Relaxed structures: Rb5CuSe3

In Rb5CuSe3, one Se atom in 9 was replaced by Sb or Te. All runs used one cell of 27 atoms, in which the atoms and the lattice relaxed.

Rb5CuSe3 (P31m), relaxed in r2SCAN:
{"group": "P31m", "cell": {"a": 9.022, "c": 5.106}, "sites": [["Cu", "1a", 0, 0, 0.0001], ["Rb", "2b", "1/3", "2/3", 0.9998], ["Rb", "3c", 0, 0.7388, 0.5], ["Se", "3c", 0, 0.2691, 0.0001]]}

Rb5CuSe3 (started in P31m), relaxed in PBE:
{"group": "P-62m", "cell": {"a": 9.105, "c": 5.189}, "sites": [["Cu", "1a", 0, 0, 0], ["Rb", "2c", "1/3", "2/3", 0], ["Rb", "3g", 0, 0.7417, 0.5], ["Se", "3f", 0, 0.2688, 0]]}

Sb substituting for Se in Rb5CuSe3 (P31m), 1 in 9, spin-polarized, relaxed in r2SCAN:
27
Lattice="-5.184 -7.8583 4.4939 -5.1847 7.8965 4.5591 -5.184 -0.0374 -9.0525" pbc="T T T"
Rb -10.247 2.645 -4.606
Cu -10.355 -7.789 -4.497
Rb -5.286 2.679 -4.27
Se -10.351 5.762 -3.354
Sb -10.376 -5.623 -3.246
Se -5.219 -0.098 -2.461
Se -10.342 0.078 -2.419
Rb -7.857 -2.129 -1.229
Rb -12.87 -2 -1.155
Rb -7.777 2.015 -1.155
Rb -2.689 1.968 -1.245
Rb -12.857 2.075 -1.232
Cu -5.231 -0.077 -0.044
Cu -10.33 0.025 0.015
Rb -10.412 5.226 -0.022
Se -5.219 -2.18 1.146
Se -5.227 2.02 1.166
Se -10.297 2.119 1.223
Se -10.342 -2.056 1.278
Rb -2.689 -0.094 2.327
Rb -7.777 0.007 2.322
Rb -12.857 -0.029 2.413
Rb -7.796 5.821 3.361
Rb -5.286 -2.358 4.455
Rb -10.412 2.594 4.537
Rb -10.247 -2.667 4.593
Se -10.351 -0.023 6.667

Sb substituting for Se in Rb5CuSe3 (P31m), 1 in 9, spin-polarized, relaxed in PBE:
27
Lattice="-5.258 -7.9245 4.5589 -5.2773 7.9578 4.5945 -5.258 -0.0142 -9.1423" pbc="T T T"
Rb -10.432 2.674 -4.642
Cu -10.502 -7.847 -4.53
Rb -5.342 2.709 -4.325
Se -10.522 5.819 -3.399
Sb -10.517 -5.657 -3.266
Se -5.297 -0.08 -2.468
Se -10.51 0.091 -2.427
Rb -7.981 -2.122 -1.225
Rb -13.073 -2.006 -1.158
Rb -7.905 2.023 -1.151
Rb -2.718 1.976 -1.227
Rb -13.062 2.081 -1.213
Cu -5.311 -0.061 -0.035
Cu -10.493 0.045 0.026
Rb -10.569 5.291 -0.029
Se -5.297 -2.178 1.165
Se -5.311 2.052 1.185
Se -10.451 2.156 1.245
Se -10.51 -2.057 1.292
Rb -2.718 -0.074 2.325
Rb -7.905 0.014 2.328
Rb -13.062 -0.01 2.408
Rb -7.928 5.882 3.396
Rb -5.342 -2.391 4.509
Rb -10.432 -2.683 4.637
Rb -10.569 2.621 4.597
Se -10.522 -0.034 6.739

Te substituting for Se in Rb5CuSe3 (P31m), 1 in 9, relaxed in r2SCAN:
27
Lattice="-5.1335 -7.8645 4.6393 -5.1475 7.793 4.4993 -5.1335 0.0855 -9.1305" pbc="T T T"
Rb -7.741 0.015 -6.804
Rb -5.17 -2.573 -4.582
Rb -10.207 2.66 -4.601
Rb -5.196 2.666 -4.34
Se -10.266 5.777 -3.408
Te -10.268 -5.516 -3.185
Se -5.163 -0.041 -2.432
Se -10.262 0.088 -2.411
Rb -12.766 -2.053 -1.185
Rb -7.771 -2.117 -1.222
Rb -12.799 2.059 -1.22
Rb -7.708 2.018 -1.142
Cu -10.264 0.036 0.021
Cu -5.158 -0.024 -0.014
Rb -5.17 -5.255 0.063
Se -5.163 -2.126 1.181
Se -10.254 2.14 1.235
Se -5.138 2.085 1.204
Se -10.262 -2.044 1.281
Rb -7.708 0.02 2.319
Rb -12.799 -0.028 2.393
Rb -7.736 5.696 3.289
Rb -7.741 -5.885 3.415
Rb -5.196 -2.426 4.479
Cu -5.133 7.748 4.473
Rb -10.207 -2.654 4.604
Se -10.266 -0.063 6.707

Te substituting for Se in Rb5CuSe3 (P31m), 1 in 9, relaxed in PBE:
27
Lattice="-5.2147 -7.9362 4.6846 -5.2259 7.8584 4.5371 -5.2147 0.0889 -9.2153" pbc="T T T"
Rb -5.245 -2.587 -4.618
Rb -10.379 2.68 -4.641
Rb -5.261 2.69 -4.399
Se -10.428 5.823 -3.44
Te -10.429 -5.582 -3.223
Se -5.241 -0.029 -2.45
Se -10.425 0.084 -2.431
Rb -12.963 -2.062 -1.191
Rb -7.888 -2.106 -1.216
Rb -13.002 2.046 -1.219
Rb -2.644 1.979 -1.216
Rb -7.833 2.019 -1.145
Cu -10.426 0.036 0.021
Cu -5.239 -0.02 -0.012
Rb -5.245 -5.293 0.068
Se -5.241 -2.136 1.2
Se -5.224 2.106 1.216
Se -10.414 2.157 1.245
Se -10.425 -2.063 1.289
Rb -2.644 -0.064 2.322
Rb -7.833 0.018 2.321
Rb -13.002 -0.032 2.381
Rb -7.861 5.762 3.327
Rb -5.261 -2.465 4.529
Cu -5.213 7.794 4.5
Rb -10.379 -2.679 4.642
Se -10.428 -0.067 6.763
